Relaxed structures: R-3m Sb2Te3(0001) on I-42m Zr3GeO8(001)

5 cells of Sb2Te3(0001) on 3 of Zr3GeO8(001), with [10-10] along [110]; the film is strained by −0.8% and −4.5% in the plane and +2.8% along its normal. The learned potential PET-MAD placed the film on the substrate, for up to three pairs of terminations. DFT then relaxed up to 6 Å on each side of the interface, with the rest of the substrate held and the rest of the film rigid, and the same atoms of each slab alone.

The interface (12 Ge, 96 O, 30 Sb, 45 Te and 36 Zr atoms), relaxed in r2SCAN+rVV10:
219
Lattice="5.0088 5.0088 0 -10.0177 5.0088 0 0 0 67.2" pbc="T T F"
O 1.334 1.342 7.698
O -6.355 3.671 7.697
O -1.346 3.671 7.697
O 3.663 3.671 7.697
O -3.675 6.351 7.698
O 1.334 6.351 7.698
Ge -2.51 2.505 8.403
Ge 2.499 2.505 8.403
Ge -2.51 7.514 8.403
Zr -5.015 5.011 8.634
Zr -0.006 5.011 8.634
Zr 5.003 5.011 8.634
O -1.429 1.425 9.365
O -3.591 3.585 9.366
O 1.418 3.585 9.366
O -6.438 6.434 9.365
O -1.429 6.434 9.365
O -3.591 8.594 9.366
O 0.961 0.966 10.3
O -5.98 4.044 10.299
O -0.971 4.044 10.299
O 4.038 4.044 10.299
O -4.048 5.975 10.3
O 0.961 5.975 10.3
Zr -5.01 2.507 11.189
Zr -0.002 2.507 11.189
Zr -7.517 5.012 11.19
Zr -2.508 5.012 11.19
Zr 2.501 5.012 11.19
Zr -5.01 7.516 11.189
O -1.531 1.532 12.12
O -3.479 3.48 12.118
O 1.53 3.48 12.118
O -6.539 6.541 12.12
O -1.531 6.541 12.12
O -3.479 8.489 12.118
O 1.069 1.069 12.882
O -6.078 3.94 12.882
O -1.069 3.94 12.882
O 3.94 3.94 12.882
O -3.94 6.078 12.882
O 1.069 6.078 12.882
Ge 0 0 13.819
Zr -2.504 2.504 13.819
Zr 2.504 2.504 13.819
Ge -5.009 5.009 13.819
Ge 0 5.009 13.819
Zr -2.504 7.513 13.819
O -1.069 1.069 14.756
O -3.94 3.94 14.756
O 1.069 3.94 14.756
O -6.078 6.078 14.756
O -1.069 6.078 14.756
O -3.94 8.949 14.756
O 1.519 1.519 15.481
O -6.528 3.49 15.481
O -1.519 3.49 15.481
O 3.49 3.49 15.481
O -3.49 6.528 15.481
O 1.519 6.528 15.481
Zr -5.009 2.504 16.433
Zr 0 2.504 16.433
Zr -7.513 5.009 16.433
Zr -2.504 5.009 16.433
Zr 2.504 5.009 16.433
Zr -5.009 7.513 16.433
O -0.986 0.986 17.384
O -4.023 4.023 17.384
O 0.985 4.023 17.384
O -5.994 5.994 17.384
O -0.986 5.994 17.384
O -4.023 9.032 17.384
O 1.435 1.435 18.109
O -6.444 3.573 18.109
O -1.435 3.573 18.109
O 3.573 3.573 18.109
O -3.573 6.444 18.109
O 1.435 6.444 18.109
Zr 0 0 19.046
Ge -2.504 2.504 19.046
Ge 2.504 2.504 19.046
Zr -5.009 5.009 19.046
Zr 0 5.009 19.046
Ge -2.504 7.513 19.046
O -1.435 1.435 19.983
O -3.573 3.573 19.983
O 1.435 3.573 19.983
O -6.444 6.444 19.983
O -1.435 6.444 19.983
O -3.573 8.582 19.983
O 0.986 0.985 20.708
O -5.994 4.023 20.708
O -0.986 4.023 20.708
O 4.023 4.023 20.708
O -4.023 5.994 20.708
O 0.985 5.994 20.708
Zr -5.009 2.504 21.66
Zr 0 2.504 21.66
Zr -7.513 5.009 21.66
Zr -2.504 5.009 21.66
Zr 2.504 5.009 21.66
Zr -5.009 7.513 21.66
O -1.52 1.523 22.602
O -3.491 3.486 22.604
O 1.523 3.49 22.602
O -6.532 6.526 22.603
O -1.521 6.531 22.605
O -3.486 8.495 22.604
O 1.069 1.09 23.349
O -1.091 3.945 23.348
O -6.072 8.925 23.345
O -6.089 3.929 23.368
O -3.93 6.083 23.352
O 1.088 6.08 23.354
Ge -5.006 10.015 24.249
Zr -2.501 2.503 24.293
Zr 2.503 2.506 24.291
Ge -5.007 5.008 24.268
Ge -0.004 5.013 24.254
Zr -2.509 7.51 24.298
O -1.104 1.039 25.151
O -3.94 3.922 25.175
O 1.046 3.91 25.153
O -6.086 6.085 25.17
O -1.04 6.119 25.17
O -3.896 8.983 25.163
O 1.504 1.535 26.026
O -1.491 3.515 26.001
O -3.536 6.484 25.999
O 1.543 6.518 26.035
O -6.505 8.516 26.001
O -6.554 3.471 26.06
Zr 0.163 2.743 26.912
Zr -7.679 4.912 26.911
Zr -2.607 4.927 26.896
Zr 2.748 5.165 26.913
Zr -5.127 7.363 26.9
Zr -0.065 7.399 26.909
O -0.935 1.315 27.839
O -3.933 3.781 27.841
O 1.325 4.061 27.843
O -6.28 6.048 27.843
O -1.221 6.042 27.836
O -4.02 8.765 27.836
Te -0.822 3.249 30.59
Te 3.221 4.213 30.595
Te -7.844 5.242 30.627
Te -3.816 6.228 30.565
Te 0.208 7.216 30.627
Sb -0.14 0.895 32.334
Sb -3.14 3.909 32.321
Sb 0.867 4.898 32.333
Sb -6.138 6.904 32.324
Sb -2.149 7.897 32.347
Te -2.43 1.623 34.37
Te 1.595 2.609 34.37
Te -5.431 4.614 34.36
Te -1.414 5.622 34.359
Te -4.426 8.632 34.355
Sb -0.709 3.326 36.388
Sb 3.298 4.328 36.388
Sb -7.722 5.33 36.388
Sb -3.715 6.331 36.388
Sb 0.292 7.333 36.388
Te -0.033 1.001 38.136
Te -3.038 4.006 38.136
Te 0.969 5.008 38.136
Te -6.044 7.012 38.136
Te -2.037 8.014 38.136
Te -2.418 1.616 41.254
Te 1.589 2.617 41.254
Te -5.424 4.621 41.254
Te -1.417 5.623 41.254
Te -4.422 8.628 41.254
Sb -0.733 3.297 42.998
Sb 3.274 4.299 42.998
Sb -7.746 5.301 42.998
Sb -3.739 6.303 42.998
Sb 0.268 7.304 42.998
Te -0.057 0.975 45.028
Te -3.062 3.981 45.028
Te 0.945 4.982 45.028
Te -6.067 6.986 45.028
Te -2.06 7.987 45.028
Sb -2.379 1.657 47.06
Sb 1.628 2.658 47.06
Sb -5.384 4.662 47.06
Sb -1.377 5.663 47.06
Sb -4.383 8.669 47.06
Te -0.701 3.339 48.808
Te 3.306 4.34 48.808
Te -7.713 5.342 48.808
Te -3.706 6.344 48.808
Te 0.301 7.346 48.808
Te -0.081 0.948 51.926
Te -3.086 3.953 51.926
Te 0.921 4.955 51.926
Te -6.091 6.958 51.926
Te -2.084 7.96 51.926
Sb -2.403 1.628 53.67
Sb 1.604 2.629 53.67
Sb -5.408 4.633 53.67
Sb -1.401 5.635 53.67
Sb -4.406 8.64 53.67
Te -0.702 3.333 55.69
Te 3.305 4.335 55.69
Te -7.715 5.337 55.69
Te -3.708 6.339 55.69
Te 0.299 7.34 55.69
Sb -0.001 1.027 57.715
Sb -3.006 4.032 57.715
Sb 1.001 5.034 57.715
Sb -6.011 7.037 57.715
Sb -2.004 8.039 57.715
Te -2.32 1.714 59.457
Te 1.687 2.716 59.457
Te -5.325 4.72 59.457
Te -1.318 5.722 59.457
Te -4.324 8.727 59.457

The strained slab of R-3m Sb2Te3(0001) alone (30 Sb and 45 Te atoms), relaxed in r2SCAN+rVV10:
75
Lattice="5.0088 5.0088 0 -10.0177 5.0088 0 0 0 43.2" pbc="T T F"
Te -0.822 3.212 7.172
Te 3.184 4.215 7.171
Te -7.831 5.217 7.17
Te -3.825 6.217 7.174
Te 0.181 7.22 7.169
Sb -0.129 0.897 8.91
Sb -3.133 3.902 8.911
Sb 0.874 4.904 8.911
Sb -6.138 6.909 8.91
Sb -2.131 7.91 8.91
Te -2.441 1.595 10.939
Te 1.566 2.599 10.938
Te -5.446 4.602 10.938
Te -1.44 5.603 10.939
Te -4.444 8.608 10.937
Sb -0.731 3.301 12.961
Sb 3.276 4.302 12.961
Sb -7.744 5.304 12.961
Sb -3.737 6.306 12.961
Sb 0.27 7.308 12.961
Te -0.055 0.976 14.709
Te -3.06 3.981 14.709
Te 0.947 4.983 14.709
Te -6.066 6.987 14.709
Te -2.059 7.988 14.709
Te -2.44 1.59 17.827
Te 1.567 2.592 17.827
Te -5.446 4.596 17.827
Te -1.439 5.598 17.827
Te -4.444 8.603 17.827
Sb -0.755 3.272 19.571
Sb 3.252 4.274 19.571
Sb -7.768 5.276 19.571
Sb -3.76 6.277 19.571
Sb 0.247 7.279 19.571
Te -0.079 0.95 21.602
Te -3.084 3.955 21.602
Te 0.923 4.957 21.602
Te -6.089 6.96 21.602
Te -2.082 7.962 21.602
Sb -2.401 1.631 23.633
Sb 1.606 2.633 23.633
Sb -5.406 4.636 23.633
Sb -1.399 5.638 23.633
Sb -4.404 8.643 23.633
Te -0.723 3.313 25.381
Te 3.284 4.315 25.381
Te -7.735 5.317 25.381
Te -3.728 6.319 25.381
Te 0.279 7.32 25.381
Te -0.103 0.923 28.499
Te -3.108 3.928 28.499
Te 0.899 4.93 28.499
Te -6.114 6.933 28.499
Te -2.106 7.935 28.499
Sb -2.425 1.602 30.243
Sb 1.582 2.604 30.243
Sb -5.43 4.608 30.243
Sb -1.423 5.609 30.243
Sb -4.428 8.615 30.243
Te -0.724 3.308 32.264
Te 3.283 4.31 32.264
Te -7.737 5.312 32.264
Te -3.73 6.313 32.264
Te 0.277 7.315 32.264
Sb -0.023 1.001 34.288
Sb -3.028 4.007 34.288
Sb 0.979 5.008 34.288
Sb -6.033 7.012 34.288
Sb -2.026 8.014 34.288
Te -2.342 1.689 36.031
Te 1.665 2.691 36.031
Te -5.347 4.694 36.031
Te -1.34 5.696 36.031
Te -4.346 8.702 36.031
